Relaxed structures from a DFT study of Sn on Mo's site at the 1/2⟨111⟩ 71° mixed dislocation in Mo (Im-3m)

They can include metastable forms and reference structures, such as a clean host or a free molecule. Learned potentials proposed many of the starting structures, and made any amorphous part.

The defect in the dipole's cell (Mo608Sn), relaxed in PBEsol with the first 420 atoms held:
609
Lattice="37.2058 0 -0.4518 1.2365 31.0146 0.4354 0 0 8.1315" pbc="T T T"
Mo 36.503 13.11 -0.17
Mo 28.993 4.07 -0.117
Mo 36.82 4.25 -0.085
Mo 21.181 4.267 -0.144
Mo 25.13 6.333 -0.12
Mo 32.86 6.316 -0.112
Mo 17.371 6.608 -0.111
Mo 28.992 8.49 -0.117
Mo 36.648 8.634 -0.127
Mo 21.357 8.67 -0.1
Mo 32.789 10.741 -0.128
Mo 25.204 10.775 -0.101
Mo 28.992 12.929 -0.115
Mo 21.506 13.174 -0.055
Mo 13.905 9.036 0.001
Mo 17.725 11.089 -0.047
Mo 14.124 13.567 0.037
Mo 17.855 15.637 0.018
Mo 10.41 11.468 0.111
Mo 10.399 15.875 0.106
Mo 6.924 9.01 0.228
Mo 6.688 13.537 0.182
Mo 2.95 15.581 0.2
Mo 3.434 6.584 0.337
Mo 3.089 11.046 0.273
Mo 3.693 2.279 0.429
Mo 7.634 4.643 0.438
Mo 38.205 30.953 0.424
Mo 7.77 0.3 0.521
Mo 15.705 0.194 0.643
Mo 11.747 2.535 0.604
Mo 19.779 2.158 0.719
Mo 15.888 4.507 0.737
Mo 11.963 6.821 0.708
Mo 35.222 15.301 0.719
Mo 35.569 2.031 0.842
Mo 31.592 4.093 0.797
Mo 23.794 4.17 0.767
Mo 27.705 6.286 0.785
Mo 35.445 6.386 0.794
Mo 19.969 6.503 0.786
Mo 31.546 8.502 0.784
Mo 23.896 8.584 0.795
Mo 16.336 8.886 0.841
Mo 27.727 10.72 0.792
Mo 35.31 10.815 0.764
Mo 20.198 10.967 0.831
Mo 31.505 12.939 0.774
Mo 23.987 13.062 0.827
Mo 16.582 13.432 0.902
Mo 20.321 15.509 0.894
Mo 5.072 28.987 0.946
Mo 9.275 9.206 1.041
Mo 12.848 11.391 0.952
Mo 9.16 13.642 1.036
Mo 12.898 15.846 0.98
Mo 16.654 17.957 0.961
Mo 9.136 18.08 1.014
Mo 5.331 20.204 1.024
Mo 12.914 20.298 0.997
Mo 16.745 22.435 0.993
Mo 9.094 22.517 1.004
Mo 5.196 24.632 0.994
Mo 12.935 24.733 1.003
Mo 16.847 26.849 1.021
Mo 9.049 26.926 0.991
Mo 12.955 29.146 1.013
Mo 5.542 11.198 1.137
Mo 5.418 15.718 1.07
Mo 1.664 17.777 1.082
Mo 6.079 6.699 1.244
Mo 1.978 8.735 1.219
Mo 1.771 13.242 1.159
Mo 2.253 4.361 1.279
Mo 2.436 0.066 1.365
Mo 6.379 2.417 1.367
Mo 10.411 0.344 1.469
Mo 10.405 4.759 1.465
Mo 18.37 0.067 1.57
Mo 14.434 2.425 1.569
Mo 37.691 15.438 1.589
Mo 26.396 4.1 1.68
Mo 34.199 4.157 1.712
Mo 18.549 4.379 1.656
Mo 30.28 6.28 1.691
Mo 22.553 6.41 1.687
Mo 14.726 6.717 1.691
Mo 26.442 8.519 1.693
Mo 34.1 8.553 1.686
Mo 18.83 8.77 1.719
Mo 30.258 10.707 1.687
Mo 22.694 10.862 1.719
Mo 26.483 12.975 1.71
Mo 34.012 13.005 1.66
Mo 15.277 11.234 1.798
Mo 19.039 13.299 1.776
Mo 19.135 17.845 1.843
Mo 11.562 9.219 1.891
Mo 11.65 13.653 1.893
Mo 7.902 15.827 1.942
Mo 15.384 15.757 1.855
Mo 11.649 18.09 1.903
Mo 15.437 20.244 1.889
Mo 7.852 20.278 1.916
Mo 3.993 22.384 1.915
Mo 11.648 22.529 1.905
Mo 7.78 24.703 1.9
Mo 15.511 24.686 1.909
Mo 3.821 26.769 1.873
Mo 11.648 26.949 1.905
Mo 7.714 29.086 1.871
Mo 15.577 29.082 1.937
Mo 7.973 11.368 1.982
Mo 4.231 13.387 2.03
Mo 4.138 17.908 1.959
Mo 0.83 6.478 2.149
Mo 4.482 8.855 2.097
Mo 0.609 10.919 2.105
Mo 1.02 2.149 2.216
Mo 4.919 4.491 2.198
Mo 8.834 6.815 2.218
Mo 5.109 0.192 2.293
Mo 9.07 2.532 2.331
Mo 13.05 0.301 2.416
Mo 17.114 2.289 2.507
Mo 13.177 4.653 2.495
Mo 36.503 13.11 2.54
Mo 28.993 4.07 2.593
Mo 36.82 4.25 2.625
Mo 21.181 4.267 2.567
Mo 25.13 6.333 2.59
Mo 32.86 6.316 2.599
Mo 17.371 6.608 2.6
Mo 28.992 8.49 2.594
Mo 36.648 8.634 2.584
Mo 21.357 8.67 2.61
Mo 32.789 10.741 2.583
Mo 25.204 10.775 2.61
Mo 28.992 12.929 2.596
Mo 13.905 9.036 2.712
Mo 17.725 11.089 2.663
Mo 21.506 13.174 2.656
Mo 14.124 13.567 2.748
Mo 17.855 15.637 2.729
Mo 2.414 28.87 2.735
Mo 10.41 11.467 2.822
Mo 10.399 15.875 2.816
Mo 6.629 18.014 2.839
Mo 14.158 18.044 2.789
Mo 2.826 20.1 2.846
Mo 17.947 20.157 2.78
Mo 10.383 20.311 2.812
Mo 6.541 22.465 2.813
Mo 14.199 22.5 2.805
Mo 2.604 24.541 2.802
Mo 10.36 24.739 2.807
Mo 6.441 26.862 2.786
Mo 14.244 26.919 2.819
Mo 10.339 29.147 2.796
Mo 6.924 9.01 2.939
Mo 6.688 13.537 2.893
Mo 2.95 15.581 2.911
Mo 18.212 28.98 2.86
Mo 3.434 6.584 3.047
Mo 3.089 11.046 2.983
Mo 3.693 2.279 3.139
Mo 7.634 4.643 3.148
Mo 38.205 30.953 3.135
Mo 7.77 0.3 3.232
Mo 11.747 2.535 3.315
Mo 15.705 0.194 3.353
Mo 19.779 2.158 3.43
Mo 15.888 4.507 3.448
Mo 11.963 6.821 3.419
Mo 35.222 15.301 3.429
Mo 31.592 4.093 3.508
Mo 23.794 4.17 3.477
Mo 27.705 6.286 3.495
Mo 35.445 6.386 3.505
Mo 19.969 6.503 3.497
Mo 31.546 8.502 3.495
Mo 23.896 8.584 3.505
Mo 27.727 10.72 3.502
Mo 35.31 10.815 3.475
Mo 20.198 10.967 3.542
Mo 31.505 12.939 3.485
Mo 23.987 13.062 3.537
Mo 35.569 2.031 3.553
Mo 16.336 8.886 3.552
Mo 16.582 13.432 3.612
Mo 20.321 15.509 3.605
Mo 12.848 11.391 3.662
Mo 9.16 13.642 3.746
Mo 12.898 15.846 3.691
Mo 16.654 17.957 3.672
Mo 9.136 18.08 3.725
Mo 5.331 20.204 3.735
Mo 12.914 20.298 3.707
Mo 16.745 22.435 3.704
Mo 9.094 22.517 3.714
Mo 5.196 24.632 3.704
Mo 12.935 24.733 3.714
Mo 16.847 26.849 3.732
Mo 9.049 26.926 3.701
Mo 5.072 28.987 3.657
Mo 12.955 29.146 3.724
Mo 9.274 9.205 3.752
Mo 5.542 11.198 3.848
Mo 5.418 15.718 3.78
Mo 1.664 17.777 3.792
Mo 1.978 8.735 3.929
Mo 1.771 13.242 3.869
Mo 2.253 4.361 3.99
Mo 6.079 6.699 3.954
Mo 2.436 0.066 4.075
Mo 6.379 2.417 4.078
Mo 10.411 0.344 4.179
Mo 10.405 4.759 4.176
Mo 18.37 0.067 4.28
Mo 14.434 2.425 4.279
Mo 37.691 15.438 4.299
Mo 26.396 4.1 4.39
Mo 34.199 4.157 4.423
Mo 18.549 4.379 4.367
Mo 30.28 6.28 4.402
Mo 22.553 6.41 4.398
Mo 14.726 6.717 4.402
Mo 26.442 8.519 4.404
Mo 34.1 8.553 4.396
Mo 18.83 8.77 4.429
Mo 30.258 10.707 4.397
Mo 22.694 10.862 4.429
Mo 26.483 12.975 4.42
Mo 34.012 13.005 4.37
Mo 15.277 11.234 4.509
Mo 19.039 13.299 4.487
Mo 11.562 9.219 4.602
Mo 11.65 13.653 4.603
Mo 15.384 15.757 4.565
Mo 19.135 17.845 4.553
Mo 11.649 18.09 4.613
Mo 15.437 20.244 4.6
Mo 7.852 20.278 4.627
Mo 3.993 22.384 4.626
Mo 11.648 22.529 4.616
Mo 7.78 24.703 4.61
Mo 15.511 24.686 4.619
Mo 3.821 26.769 4.584
Mo 11.648 26.949 4.616
Mo 7.714 29.086 4.581
Mo 15.577 29.082 4.647
Mo 7.973 11.368 4.693
Mo 4.231 13.387 4.741
Mo 7.902 15.827 4.653
Mo 4.138 17.908 4.669
Mo 4.482 8.855 4.808
Mo 0.609 10.919 4.816
Mo 1.02 2.149 4.926
Mo 4.919 4.491 4.909
Mo 0.83 6.478 4.86
Mo 8.834 6.815 4.928
Mo 5.109 0.192 5.004
Mo 9.07 2.532 5.041
Mo 13.05 0.301 5.126
Mo 17.114 2.289 5.218
Mo 13.177 4.653 5.205
Mo 28.993 4.07 5.304
Mo 36.82 4.25 5.336
Mo 21.181 4.267 5.277
Mo 25.13 6.333 5.301
Mo 32.86 6.316 5.309
Mo 17.371 6.608 5.31
Mo 28.992 8.49 5.304
Mo 36.648 8.634 5.294
Mo 21.357 8.67 5.321
Mo 32.788 10.741 5.293
Mo 25.204 10.775 5.32
Mo 28.992 12.929 5.307
Mo 36.503 13.11 5.251
Mo 13.905 9.036 5.422
Mo 17.725 11.089 5.374
Mo 21.506 13.174 5.366
Mo 17.855 15.637 5.439
Mo 2.414 28.87 5.445
Mo 10.41 11.467 5.532
Mo 14.124 13.567 5.459
Mo 10.399 15.875 5.527
Mo 14.158 18.044 5.5
Mo 17.947 20.157 5.49
Mo 10.383 20.311 5.522
Mo 6.541 22.465 5.524
Mo 14.199 22.5 5.516
Mo 2.604 24.541 5.512
Mo 10.36 24.739 5.518
Mo 6.441 26.862 5.497
Mo 14.244 26.919 5.529
Mo 10.339 29.147 5.507
Mo 6.924 9.01 5.649
Mo 6.688 13.537 5.603
Mo 2.95 15.581 5.621
Mo 6.629 18.014 5.55
Mo 2.826 20.1 5.556
Mo 18.212 28.98 5.57
Mo 3.089 11.046 5.694
Mo 3.693 2.279 5.85
Mo 3.434 6.584 5.758
Mo 38.205 30.953 5.845
Mo 7.77 0.3 5.942
Mo 7.634 4.642 5.859
Mo 11.747 2.535 6.025
Mo 15.705 0.194 6.064
Mo 19.779 2.158 6.14
Mo 11.963 6.821 6.129
Mo 35.222 15.301 6.14
Mo 31.592 4.093 6.218
Mo 23.794 4.17 6.188
Mo 15.888 4.507 6.158
Mo 27.705 6.286 6.206
Mo 35.445 6.386 6.215
Mo 19.969 6.503 6.207
Mo 31.546 8.502 6.205
Mo 23.896 8.584 6.216
Mo 27.727 10.72 6.213
Mo 35.31 10.815 6.185
Mo 31.505 12.939 6.195
Mo 23.987 13.062 6.248
Mo 35.569 2.031 6.263
Mo 16.336 8.886 6.262
Mo 20.198 10.967 6.252
Mo 16.582 13.432 6.323
Mo 20.321 15.509 6.315
Mo 12.848 11.39 6.373
Mo 12.898 15.846 6.401
Mo 16.654 17.957 6.382
Mo 9.136 18.08 6.435
Mo 5.331 20.204 6.445
Mo 12.914 20.298 6.418
Mo 16.745 22.435 6.415
Mo 9.094 22.517 6.425
Mo 5.196 24.632 6.415
Mo 12.935 24.733 6.424
Mo 16.847 26.849 6.442
Mo 9.049 26.926 6.412
Mo 5.072 28.987 6.367
Mo 12.955 29.146 6.434
Mo 9.274 9.206 6.463
Mo 9.16 13.642 6.457
Mo 5.418 15.718 6.491
Mo 1.664 17.777 6.503
Mo 1.978 8.735 6.64
Mo 5.542 11.198 6.558
Mo 1.771 13.242 6.58
Mo 2.253 4.361 6.7
Mo 6.079 6.699 6.665
Mo 2.436 0.066 6.786
Mo 6.379 2.417 6.789
Mo 10.411 0.344 6.89
Mo 10.405 4.758 6.887
Mo 18.37 0.067 6.991
Mo 14.434 2.425 6.99
Mo 37.691 15.438 7.009
Mo 26.396 4.1 7.101
Mo 34.199 4.157 7.134
Mo 18.549 4.379 7.078
Mo 30.28 6.28 7.113
Mo 22.553 6.41 7.109
Mo 14.726 6.717 7.113
Mo 26.442 8.519 7.115
Mo 34.1 8.553 7.107
Mo 18.83 8.77 7.14
Mo 30.258 10.707 7.108
Mo 22.694 10.862 7.14
Mo 26.483 12.975 7.131
Mo 34.012 13.005 7.081
Mo 15.277 11.234 7.22
Mo 19.039 13.299 7.198
Mo 11.562 9.219 7.313
Mo 11.65 13.653 7.314
Mo 15.384 15.757 7.276
Mo 19.135 17.845 7.264
Mo 11.649 18.09 7.324
Mo 15.437 20.244 7.311
Mo 7.852 20.278 7.338
Mo 3.993 22.384 7.337
Mo 11.648 22.529 7.327
Mo 7.78 24.703 7.321
Mo 15.511 24.686 7.33
Mo 3.821 26.769 7.295
Mo 11.648 26.949 7.327
Mo 7.714 29.086 7.292
Mo 7.973 11.368 7.404
Mo 7.902 15.827 7.364
Mo 4.138 17.908 7.38
Mo 15.577 29.082 7.358
Mo 4.482 8.855 7.519
Mo 0.609 10.919 7.527
Mo 4.231 13.387 7.452
Mo 1.02 2.149 7.637
Mo 4.919 4.491 7.62
Mo 0.83 6.478 7.571
Mo 8.834 6.815 7.639
Mo 5.109 0.192 7.715
Mo 13.05 0.301 7.837
Mo 9.07 2.532 7.752
Mo 17.114 2.289 7.929
Mo 13.177 4.653 7.916
Mo 14.158 18.044 8.211
Mo 17.947 20.157 8.201
Mo 10.383 20.311 8.233
Mo 6.541 22.465 8.235
Mo 14.199 22.5 8.227
Mo 2.604 24.541 8.223
Mo 10.36 24.739 8.229
Mo 6.441 26.862 8.208
Mo 14.244 26.919 8.24
Mo 2.414 28.87 8.156
Mo 10.339 29.147 8.218
Mo 6.629 18.014 8.261
Mo 2.826 20.1 8.267
Mo 18.212 28.98 8.281
Mo 32.739 15.194 -0.155
Mo 25.064 1.935 -0.145
Mo 32.93 1.939 -0.079
Mo 25.255 15.256 -0.069
Mo 21.598 17.715 0.01
Mo 25.347 19.758 -0.018
Mo 21.8 22.247 0.07
Mo 25.878 24.278 0.101
Mo 22.095 26.638 0.137
Mo 26.213 28.587 0.229
Mo 22.274 30.95 0.222
Mo 30.347 26.357 0.301
Mo 30.235 30.678 0.328
Mo 34.277 28.616 0.427
Mo 34.593 24.322 0.54
Mo 35.093 19.824 0.646
Mo 31.479 17.38 0.748
Mo 31.354 21.815 0.725
Mo 27.685 1.874 0.779
Mo 27.743 15.167 0.805
Mo 27.783 19.61 0.822
Mo 24.055 17.577 0.884
Mo 24.279 22.115 0.943
Mo 20.437 20.05 0.957
Mo 1.457 22.282 1.021
Mo 20.672 24.517 1.002
Mo 1.188 26.659 0.961
Mo 24.753 26.505 1.061
Mo 20.863 28.86 1.072
Sn 28.872 24.193 1.15
Mo 28.904 28.494 1.203
Mo 24.939 30.821 1.153
Mo 32.877 30.728 1.273
Mo 33.049 26.4 1.364
Mo 36.956 28.745 1.361
Mo 37.55 19.973 1.513
Mo 33.71 22.012 1.544
Mo 37.214 24.435 1.451
Mo 22.428 2.039 1.641
Mo 33.95 17.488 1.602
Mo 30.302 1.876 1.706
Mo 30.243 15.143 1.68
Mo 26.512 17.441 1.745
Mo 30.221 19.552 1.672
Mo 22.783 15.377 1.767
Mo 22.905 19.921 1.833
Mo 26.688 21.946 1.776
Mo 19.28 22.35 1.889
Mo 23.258 24.405 1.91
Mo 19.46 26.754 1.934
Mo 23.532 28.726 1.998
Mo 27.438 26.408 2.075
Mo 27.593 30.714 2.091
Mo 31.596 28.508 2.186
Mo 35.537 30.833 2.209
Mo 31.916 24.207 2.309
Mo 35.738 26.536 2.303
Mo 36.157 22.164 2.397
Mo 36.408 17.633 2.468
Mo 32.66 19.657 2.509
Mo 25.065 1.936 2.565
Mo 32.928 1.937 2.631
Mo 32.739 15.195 2.555
Mo 25.256 15.257 2.641
Mo 28.991 17.36 2.599
Mo 29.047 21.799 2.595
Mo 21.598 17.716 2.721
Mo 25.356 19.779 2.692
Mo 21.8 22.246 2.782
Mo 25.905 24.291 2.823
Mo 18.088 24.61 2.813
Mo 22.093 26.639 2.848
Mo 26.205 28.597 2.945
Mo 22.272 30.952 2.932
Mo 30.234 30.678 3.04
Mo 30.269 26.272 3.059
Mo 34.275 28.616 3.14
Mo 34.577 24.326 3.252
Mo 35.092 19.825 3.357
Mo 31.348 21.828 3.441
Mo 27.685 1.873 3.49
Mo 27.743 15.168 3.516
Mo 31.48 17.378 3.458
Mo 27.787 19.608 3.538
Mo 24.053 17.576 3.593
Mo 20.438 20.051 3.667
Mo 24.283 22.12 3.661
Mo 1.457 22.282 3.731
Mo 20.668 24.517 3.715
Mo 1.188 26.658 3.671
Mo 24.753 26.502 3.777
Mo 20.865 28.86 3.783
Mo 28.688 24.21 3.916
Mo 28.908 28.483 3.915
Mo 24.936 30.825 3.866
Mo 32.879 30.73 3.985
Mo 33.039 26.399 4.079
Mo 36.955 28.744 4.072
Mo 37.549 19.973 4.224
Mo 37.214 24.434 4.162
Mo 33.951 17.487 4.312
Mo 33.705 22.016 4.255
Mo 30.301 1.879 4.415
Mo 22.431 2.034 4.352
Mo 30.243 15.143 4.39
Mo 30.223 19.554 4.375
Mo 22.784 15.378 4.478
Mo 26.51 17.439 4.452
Mo 22.907 19.922 4.541
Mo 26.707 21.962 4.486
Mo 19.279 22.349 4.599
Mo 23.27 24.407 4.614
Mo 19.459 26.754 4.643
Mo 23.531 28.728 4.707
Mo 27.464 26.37 4.757
Mo 27.593 30.713 4.802
Mo 31.58 28.489 4.886
Mo 35.541 30.834 4.918
Mo 31.87 24.205 5.006
Mo 35.736 26.533 5.011
Mo 36.157 22.165 5.107
Mo 36.409 17.633 5.178
Mo 32.657 19.661 5.22
Mo 25.065 1.937 5.277
Mo 32.927 1.936 5.343
Mo 32.739 15.194 5.266
Mo 28.992 17.356 5.31
Mo 29.048 21.755 5.302
Mo 25.255 15.254 5.351
Mo 21.597 17.716 5.432
Mo 25.353 19.768 5.401
Mo 21.798 22.249 5.492
Mo 25.907 24.29 5.537
Mo 18.088 24.61 5.524
Mo 22.095 26.636 5.56
Mo 22.271 30.951 5.644
Mo 26.221 28.575 5.662
Mo 30.272 26.264 5.755
Mo 34.276 28.618 5.85
Mo 30.236 30.676 5.751
Mo 34.58 24.322 5.966
Mo 35.093 19.824 6.067
Mo 27.686 1.873 6.2
Mo 27.742 15.168 6.225
Mo 31.482 17.377 6.168
Mo 27.779 19.601 6.244
Mo 31.344 21.834 6.158
Mo 24.053 17.575 6.303
Mo 20.438 20.05 6.377
Mo 24.284 22.117 6.362
Mo 1.458 22.281 6.441
Mo 20.667 24.516 6.424
Mo 1.189 26.659 6.382
Mo 28.701 24.163 6.48
Mo 24.756 26.508 6.482
Mo 20.863 28.859 6.493
Mo 28.901 28.486 6.619
Mo 24.94 30.82 6.574
Mo 32.882 30.734 6.689
Mo 33.046 26.391 6.777
Mo 36.955 28.745 6.781
Mo 37.549 19.973 6.934
Mo 37.216 24.435 6.87
Mo 33.951 17.486 7.023
Mo 33.711 22.013 6.963
Mo 30.302 1.877 7.127
Mo 22.43 2.037 7.063
Mo 30.243 15.143 7.101
Mo 30.222 19.543 7.086
Mo 22.783 15.378 7.189
Mo 26.513 17.437 7.164
Mo 26.689 21.944 7.186
Mo 22.905 19.919 7.252
Mo 19.28 22.35 7.311
Mo 23.275 24.409 7.33
Mo 19.46 26.753 7.355
Mo 23.532 28.726 7.418
Mo 27.493 26.329 7.468
Mo 27.594 30.713 7.512
Mo 31.598 28.51 7.598
Mo 35.54 30.834 7.63
Mo 31.888 24.207 7.717
Mo 35.738 26.536 7.722
Mo 36.159 22.163 7.817
Mo 36.409 17.633 7.888
Mo 32.656 19.664 7.93
Mo 28.99 17.358 8.022
Mo 29.028 21.761 8.002
Mo 18.087 24.61 8.235
